Relaxed structures: Sc3PtZn3Si2

One point defect at a time was put into Sc3PtZn3Si2: Sc vacancy; Xe interstitial. The perfect cell has 27 atoms. Its lattice was held, and the atoms relaxed.

Sc3PtZn3Si2 (P31m), relaxed in r2SCAN (our DFT code):
{"group": "P31m", "cell": {"a": 6.571, "c": 4.045}, "sites": [["Pt", "1a", 0, 0, 0.0001], ["Sc", "3c", 0, 0.4179, 0], ["Si", "2b", "1/3", "2/3", 0.4999], ["Zn", "3c", 0, 0.7516, 0.5]]}

Sc3PtZn3Si2 (P31m), relaxed in PBEsol (our DFT code):
{"group": "P31m", "cell": {"a": 6.499, "c": 4.04}, "sites": [["Pt", "1a", 0, 0, 0.9997], ["Sc", "3c", 0, 0.5807, 0.0002], ["Si", "2b", "1/3", "2/3", 0.5003], ["Zn", "3c", 0, 0.2475, 0.4997]]}

Sc3PtZn3Si2 (P31m), relaxed in N12 (VASP):
{"group": "P31m", "cell": {"a": 6.513, "c": 3.977}, "sites": [["Pt", "1a", 0, 0, 0], ["Sc", "3c", 0, 0.5794, 0.9999], ["Si", "2b", "1/3", "2/3", 0.5], ["Zn", "3c", 0, 0.2496, 0.5001]]}

Sc3PtZn3Si2 (P31m), relaxed in r2SCAN+SOC (our DFT code):
{"group": "P31m", "cell": {"a": 6.564, "c": 4.05}, "sites": [["Pt", "1a", 0, 0, 0.0001], ["Sc", "3c", 0, 0.4177, 0], ["Si", "2b", "1/3", "2/3", 0.4999], ["Zn", "3c", 0, 0.7521, 0.5001]]}

A neutral Sc vacancy in Sc3PtZn3Si2 (P31m), 27-atom cell, relaxed in r2SCAN (our DFT code):
26
Lattice="-3.2854 -5.6905 4.0452 6.5709 0 4.0452 -3.2854 5.6905 4.0452" pbc="T T T"
Zn -1.636 0 2.037
Sc -1.361 -2.406 4.045
Pt -0.007 0 4.032
Sc 2.709 0 4.046
Pt 6.53 0 4.033
Sc -1.361 2.406 4.045
Zn -2.46 -4.284 6.046
Zn -2.46 4.284 6.046
Si -0.008 -3.793 6.074
Si -3.275 -1.903 6.066
Si 3.286 -1.902 6.068
Zn 0.814 -1.409 6.062
Zn -1.65 0 6.129
Zn 0.814 1.409 6.062
Si -3.275 1.903 6.066
Si 3.286 1.902 6.068
Si -0.008 3.793 6.074
Sc 1.908 -3.29 8.087
Sc -1.389 -2.338 8.099
Pt 0.038 0 8.107
Sc 2.788 0 8.102
Sc -1.389 2.338 8.099
Sc 1.908 3.29 8.087
Zn -1.688 0 10.031
Zn 0.851 -1.391 10.134
Zn 0.851 1.391 10.134

A neutral Sc vacancy in Sc3PtZn3Si2 (P31m), 27-atom cell, relaxed in PBEsol (our DFT code):
26
Lattice="-3.2495 -5.6284 4.0404 6.4991 0 4.0404 -3.2495 5.6284 4.0404" pbc="T T T"
Zn 0.806 -1.396 2.015
Zn -1.61 0 2.022
Zn 0.806 1.396 2.015
Sc -1.357 -2.393 4.042
Pt -0.017 0 4.03
Sc 2.686 0 4.047
Sc -1.357 2.393 4.042
Zn 0.8 -1.398 6.049
Zn 0.8 1.398 6.049
Si -0.01 -3.764 6.062
Si -3.246 -1.872 6.063
Si 3.247 -1.882 6.059
Zn -1.622 0 6.115
Si -3.246 1.872 6.063
Si 3.247 1.882 6.059
Si -0.01 3.764 6.062
Sc 1.887 -3.258 8.076
Sc -1.377 -2.32 8.086
Pt -6.494 0 8.078
Pt 0.046 0 8.088
Sc 2.766 0 8.082
Sc -1.377 2.32 8.086
Sc 1.887 3.258 8.076
Zn -1.638 0 10.043
Zn 0.83 -1.379 10.113
Zn 0.83 1.379 10.113

A neutral Sc vacancy in Sc3PtZn3Si2 (P31m), 27-atom cell, relaxed in N12 (VASP):
26
Lattice="-3.2564 -5.6402 3.977 6.5127 0 3.977 -3.2564 5.6402 3.977" pbc="T T T"
Zn 0.817 -1.403 1.984
Zn -1.615 0 1.983
Zn 0.817 1.403 1.984
Sc -1.362 -2.387 3.981
Pt -0.019 0 3.977
Sc 2.708 0 3.984
Sc -1.362 2.387 3.981
Si -0.012 -3.759 5.969
Si -3.255 -1.89 5.966
Si 3.258 -1.88 5.964
Zn 0.807 -1.405 5.963
Zn -1.66 0 6.05
Zn 0.807 1.405 5.963
Si -3.255 1.89 5.966
Si 3.258 1.88 5.964
Si -0.012 3.759 5.969
Sc 1.887 -3.262 7.943
Sc 1.887 3.262 7.943
Sc -1.382 -2.349 7.963
Pt 0.046 0 7.968
Sc 2.784 0 7.955
Sc -1.382 2.349 7.963
Zn 0.84 -1.404 9.945
Zn -1.674 0 9.863
Zn 0.84 1.404 9.945
Pt 0.013 0 11.912

A neutral Sc vacancy in Sc3PtZn3Si2 (P31m), 27-atom cell, relaxed in r2SCAN+SOC (our DFT code):
26
Lattice="-3.282 -5.6846 4.0497 6.564 0 4.0497 -3.282 5.6846 4.0497" pbc="T T T"
Zn -1.631 0 2.039
Sc -1.36 -2.405 4.05
Pt -0.009 0 4.037
Pt 6.528 0 4.04
Sc -1.36 2.405 4.05
Sc 2.706 0 4.05
Zn -2.46 -4.281 6.056
Si -0.009 -3.791 6.081
Si -3.273 -1.9 6.072
Si 3.281 -1.9 6.074
Zn 0.812 -1.406 6.067
Zn -1.645 0 6.134
Zn 0.812 1.406 6.067
Si -3.273 1.9 6.072
Si 3.281 1.9 6.074
Si -0.009 3.791 6.081
Zn -2.46 4.281 6.056
Sc 1.907 -3.29 8.096
Sc -1.388 -2.333 8.106
Pt 0.04 0 8.114
Sc 2.784 0 8.11
Sc -1.388 2.333 8.106
Sc 1.907 3.29 8.096
Zn -1.679 0 10.046
Zn 0.847 -1.387 10.146
Zn 0.847 1.387 10.146

A neutral Xe interstitial in Sc3PtZn3Si2 (P31m), 27-atom cell, relaxed in r2SCAN (our DFT code):
28
Lattice="-3.2854 -5.6905 4.0452 6.5709 0 4.0452 -3.2854 5.6905 4.0452" pbc="T T T"
Zn 0.581 -1.377 1.964
Zn 0.704 1.514 2.148
Sc -1.543 -2.494 3.915
Sc -1.499 2.335 3.889
Pt -0.302 -0.076 4.006
Sc 2.363 0.012 3.976
Pt -2.953 -5.44 4.087
Si 3.172 -1.725 5.907
Zn 4.944 0.059 5.896
Zn 0.689 -1.323 6.04
Zn 0.702 1.316 5.979
Si 3.143 1.81 5.956
Si -3.185 1.937 6.008
Si -0.424 3.439 5.993
Si -0.172 -3.59 6.06
Si -3.356 -1.825 6.061
Zn -4.792 0.304 6.07
Zn -1.635 0.002 6.203
Xe 1.443 5.264 6.749
Sc 2.975 -0.042 7.906
Sc 1.757 -3.091 8.097
Sc -1.472 -2.353 8.077
Pt 0.104 0.025 8.145
Sc -1.604 2.445 8.088
Sc 1.692 2.889 8.142
Sc -3.621 -0.019 8.389
Zn 0.669 -1.687 10.12
Zn -0.008 1.69 10.073

A neutral Xe interstitial in Sc3PtZn3Si2 (P31m), 27-atom cell, relaxed in PBEsol (our DFT code):
28
Lattice="-3.2495 -5.6284 4.0404 6.4991 0 4.0404 -3.2495 5.6284 4.0404" pbc="T T T"
Zn 0.58 -1.34 1.98
Zn 0.69 1.48 2.141
Sc -1.53 -2.482 3.9
Sc -1.482 2.331 3.87
Pt -0.319 -0.069 4.006
Sc 2.342 0.015 3.975
Pt -2.92 -5.407 4.064
Si 3.136 -1.691 5.9
Zn 4.889 0.058 5.859
Si -3.31 -1.813 6.047
Zn 0.682 -1.309 6.038
Zn 0.703 1.289 5.988
Si 3.107 1.779 5.951
Si -3.123 1.935 5.995
Si -0.423 3.386 6
Si -0.173 -3.555 6.057
Zn -4.718 0.305 6.058
Zn -1.617 -0.004 6.204
Xe 1.411 5.219 6.698
Sc 2.955 -0.038 7.896
Sc 1.731 -3.064 8.093
Sc -1.466 -2.34 8.081
Pt 0.095 0.017 8.148
Sc -1.589 2.422 8.096
Sc 1.686 2.89 8.135
Sc -3.574 -0.027 8.374
Zn 0.64 -1.665 10.114
Zn -0.013 1.677 10.067

A neutral Xe interstitial in Sc3PtZn3Si2 (P31m), 27-atom cell, relaxed in r2SCAN+SOC (our DFT code):
28
Lattice="-3.282 -5.6846 4.0497 6.564 0 4.0497 -3.282 5.6846 4.0497" pbc="T T T"
Zn 0.573 -1.364 1.951
Zn 0.713 1.513 2.155
Sc -1.54 -2.508 3.914
Sc -1.489 2.327 3.885
Pt -0.295 -0.085 4.007
Sc 2.365 0.013 3.98
Pt -2.957 -5.406 4.088
Si 3.171 -1.724 5.916
Zn 4.94 0.067 5.903
Zn 0.7 1.315 5.979
Si 3.141 1.816 5.971
Si -3.16 1.939 6.007
Si -0.438 3.435 5.993
Si -0.154 -3.601 6.074
Si -3.343 -1.816 6.072
Zn 0.689 -1.321 6.051
Zn -4.802 0.35 6.073
Zn -1.624 0.001 6.206
Xe 1.449 5.208 6.771
Sc 2.979 -0.048 7.921
Sc 1.756 -3.079 8.118
Sc -1.463 -2.348 8.088
Sc -1.613 2.456 8.094
Pt 0.105 0.03 8.151
Sc 1.673 2.844 8.167
Sc -3.616 -0.02 8.388
Zn 0.692 -1.67 10.135
Zn -0.081 1.676 10.082
